Relaxed structures from a DFT study of one Mo atom on free-standing pristine graphene, at 4% biaxial tension

They can include metastable forms and reference structures, such as a clean host or a free molecule. Learned potentials proposed many of the starting structures, and made any amorphous part.

A slab (C72Mo, net moment 2 μB), relaxed in r2SCAN+rVV10:
73
Lattice="15.3176 0 0 -7.6588 13.2655 0 0 0 14" pbc="T T F"
C 1.29 0.746 6.182
C 3.838 0.748 6.225
C 6.387 0.736 6.23
C 8.928 0.736 6.23
C 11.478 0.748 6.226
C 14.027 0.744 6.189
C 0 1.489 6.187
C 2.582 1.492 6.222
C 5.109 1.479 6.228
C 7.657 1.472 6.23
C 10.206 1.479 6.229
C 12.733 1.492 6.226
C 10.207 2.95 6.23
C -0.001 2.983 6.225
C 2.566 2.951 6.225
C 5.108 2.95 6.228
C 7.658 2.952 6.23
C 12.749 2.95 6.228
C -1.272 3.699 6.228
C 1.271 3.699 6.226
C 3.835 3.687 6.228
C 6.386 3.688 6.23
C 8.929 3.688 6.231
C 11.481 3.687 6.23
C -1.276 5.165 6.23
C 1.274 5.166 6.228
C 3.83 5.165 6.23
C 6.384 5.157 6.23
C 8.93 5.157 6.231
C 11.485 5.164 6.231
C -2.558 5.901 6.231
C -0.001 5.9 6.23
C 2.555 5.901 6.23
C 5.103 5.897 6.23
C 7.657 5.89 6.231
C 10.212 5.897 6.232
C -2.556 7.369 6.232
C -0.001 7.375 6.231
C 2.553 7.369 6.23
C 5.101 7.365 6.23
C 7.657 7.366 6.23
C 10.214 7.365 6.231
C -3.829 8.102 6.231
C -1.274 8.109 6.231
C 1.272 8.109 6.23
C 3.826 8.101 6.23
C 6.383 8.1 6.228
C 8.932 8.101 6.23
C -3.824 9.58 6.23
C -1.273 9.578 6.231
C 1.271 9.578 6.23
C 3.822 9.579 6.228
C 6.386 9.567 6.226
C 8.929 9.567 6.228
C -5.093 10.316 6.228
C -2.551 10.316 6.23
C -0.001 10.314 6.23
C 2.549 10.316 6.228
C 5.09 10.315 6.225
C 7.657 10.282 6.225
C -5.077 11.774 6.226
C -2.55 11.787 6.229
C -0.001 11.794 6.23
C 2.548 11.787 6.228
C 5.074 11.774 6.222
C 7.656 11.777 6.187
C -6.371 12.522 6.189
C -3.821 12.518 6.226
C -1.272 12.53 6.23
C 1.269 12.53 6.23
C 3.818 12.518 6.225
C 6.367 12.52 6.182
Mo -0.001 0 7.818

A slab (C72Mo, net moment 4 μB), relaxed in r2SCAN+rVV10:
73
Lattice="15.3176 0 0 -7.6588 13.2655 0 0 0 14" pbc="T T F"
C 1.29 0.728 5.791
C 3.833 0.734 5.781
C 6.382 0.736 5.782
C 8.933 0.736 5.78
C 11.482 0.734 5.777
C 14.026 0.728 5.789
C -0.001 1.473 5.83
C 2.559 1.472 5.782
C 5.108 1.473 5.782
C 7.658 1.473 5.781
C 10.207 1.473 5.778
C 12.755 1.471 5.778
C 2.557 2.95 5.783
C 5.107 2.947 5.783
C 7.658 2.947 5.781
C 10.208 2.947 5.778
C 12.758 2.95 5.779
C -0.001 2.963 5.791
C -1.281 3.692 5.779
C 1.278 3.692 5.781
C 3.828 3.684 5.783
C 6.381 3.684 5.782
C 8.934 3.684 5.78
C 11.487 3.684 5.778
C -1.278 5.163 5.779
C 1.276 5.163 5.781
C 3.829 5.16 5.783
C 6.382 5.158 5.783
C 8.934 5.158 5.781
C 11.486 5.16 5.778
C -2.556 5.898 5.779
C -0.001 5.899 5.782
C 2.553 5.898 5.782
C 5.105 5.895 5.783
C 7.657 5.895 5.782
C 10.21 5.895 5.78
C -2.554 7.37 5.781
C -0.001 7.371 5.783
C 2.552 7.37 5.783
C 5.104 7.369 5.783
C 7.658 7.369 5.782
C 10.211 7.369 5.781
C -3.831 8.106 5.781
C -1.278 8.107 5.782
C 1.275 8.107 5.784
C 3.828 8.106 5.783
C 6.381 8.106 5.783
C 8.934 8.106 5.781
C -3.829 9.579 5.782
C -1.277 9.58 5.783
C 1.275 9.58 5.784
C 3.827 9.579 5.782
C 6.38 9.578 5.781
C 8.936 9.578 5.781
C -5.106 10.314 5.781
C -2.553 10.316 5.783
C -0.001 10.317 5.784
C 2.551 10.316 5.783
C 5.103 10.314 5.781
C 7.658 10.317 5.782
C -5.103 11.787 5.781
C -2.552 11.789 5.783
C -0.001 11.79 5.783
C 2.55 11.789 5.781
C 5.101 11.787 5.779
C 7.658 11.785 5.782
C -6.378 12.522 5.781
C -3.828 12.526 5.783
C -1.277 12.527 5.783
C 1.274 12.527 5.782
C 3.825 12.526 5.78
C 6.376 12.522 5.78
Mo -0.008 1.535 8.223

A slab (C72Mo, net moment 4 μB), relaxed in r2SCAN+rVV10:
73
Lattice="15.3176 0 0 -7.6588 13.2655 0 0 0 14" pbc="T T F"
C 1.283 0.733 5.841
C 3.834 0.737 5.802
C 6.383 0.737 5.797
C 8.934 0.737 5.797
C 11.483 0.736 5.8
C 14.026 0.734 5.809
C -0.01 1.479 5.841
C 2.565 1.478 5.808
C 5.108 1.476 5.798
C 7.658 1.475 5.797
C 10.208 1.474 5.799
C 12.757 1.474 5.805
C 5.107 2.949 5.797
C 7.658 2.948 5.797
C 10.209 2.949 5.8
C -0.005 2.962 5.809
C 2.557 2.953 5.8
C 12.76 2.95 5.806
C -1.281 3.69 5.804
C 1.276 3.693 5.8
C 3.83 3.688 5.797
C 6.382 3.686 5.796
C 8.934 3.686 5.797
C 11.486 3.686 5.802
C -1.279 5.163 5.799
C 1.276 5.162 5.797
C 3.829 5.162 5.794
C 6.381 5.16 5.795
C 8.934 5.159 5.796
C 11.486 5.16 5.799
C -2.556 5.898 5.798
C -0.003 5.899 5.797
C 2.553 5.898 5.794
C 5.105 5.897 5.794
C 7.657 5.896 5.795
C 10.21 5.896 5.797
C -2.554 7.371 5.796
C -0.002 7.371 5.795
C 2.552 7.371 5.793
C 5.104 7.37 5.793
C 7.657 7.369 5.795
C 10.21 7.37 5.796
C -3.831 8.107 5.796
C -1.278 8.107 5.795
C 1.275 8.108 5.794
C 3.828 8.107 5.793
C 6.38 8.106 5.794
C 8.934 8.106 5.796
C -3.83 9.579 5.796
C -1.278 9.581 5.795
C 1.275 9.581 5.794
C 3.827 9.58 5.794
C 6.379 9.578 5.795
C 8.934 9.578 5.797
C -5.107 10.314 5.798
C -2.554 10.317 5.797
C -0.002 10.318 5.795
C 2.551 10.317 5.794
C 5.103 10.315 5.795
C 7.656 10.315 5.797
C -5.105 11.787 5.802
C -2.554 11.791 5.799
C -0.002 11.791 5.796
C 2.55 11.791 5.796
C 5.102 11.789 5.798
C 7.655 11.784 5.801
C -6.381 12.515 5.808
C -3.828 12.527 5.803
C -1.277 12.529 5.797
C 1.275 12.529 5.796
C 3.825 12.528 5.798
C 6.375 12.523 5.801
Mo 0.662 1.089 8.207

A slab (C72Mo, net moment 2 μB), relaxed in r2SCAN+rVV10:
73
Lattice="15.3176 0 0 -7.6588 13.2655 0 0 0 14" pbc="T T F"
Mo 7.6 13.166 6.215
C 7.308 11.293 6.66
C 6.125 11.977 6.659
C 7.577 10.083 7.304
C 4.942 11.604 7.303
C 14.17 0.988 7.436
C -6.232 12.767 7.437
C 6.312 9.424 7.536
C 8.907 9.522 7.518
C 5.003 10.18 7.536
C 3.79 12.476 7.517
C 11.532 0.719 7.559
C 10.258 1.461 7.649
C 12.812 1.515 7.586
C -3.866 9.615 7.65
C -5.146 10.348 7.56
C -5.096 11.854 7.587
C 8.963 0.731 7.683
C 3.88 0.799 7.732
C 6.415 0.753 7.729
C 1.397 0.919 7.719
C 5.15 1.506 7.746
C 7.693 1.476 7.715
C 2.654 1.605 7.748
C 0.095 1.671 7.719
C 7.694 2.947 7.727
C 10.249 2.942 7.692
C 12.791 2.985 7.697
C 0.061 3.102 7.747
C 8.968 3.676 7.717
C 11.51 3.7 7.707
C -1.25 3.761 7.73
C 8.958 5.142 7.725
C -1.273 5.214 7.745
C 11.5 5.175 7.721
C -2.558 5.934 7.728
C 7.675 5.867 7.734
C 10.224 5.893 7.718
C 7.654 7.322 7.701
C -2.57 7.402 7.715
C 10.213 7.362 7.695
C 6.348 8.009 7.703
C -3.851 8.129 7.684
C -1.297 8.138 7.727
C 8.931 8.073 7.66
C 3.76 9.503 7.703
C -1.303 9.606 7.718
C 1.242 9.581 7.734
C -2.578 10.348 7.693
C -0.028 10.33 7.726
C 2.512 10.291 7.7
C -2.553 11.819 7.709
C -0.01 11.802 7.718
C 2.524 11.772 7.66
C -1.271 12.548 7.722
C 1.267 12.527 7.695
C -3.813 12.571 7.698
C 2.618 3.044 7.779
C 5.147 2.972 7.763
C 3.877 3.733 7.781
C 6.419 3.686 7.752
C 1.325 3.79 7.779
C 6.403 5.145 7.756
C 1.292 5.226 7.781
C 3.846 5.18 7.785
C -0.002 5.944 7.762
C 2.561 5.922 7.785
C 5.112 5.877 7.774
C 5.08 7.315 7.762
C -0.019 7.403 7.751
C 2.531 7.367 7.774
C 1.252 8.119 7.757
C 3.793 8.058 7.762
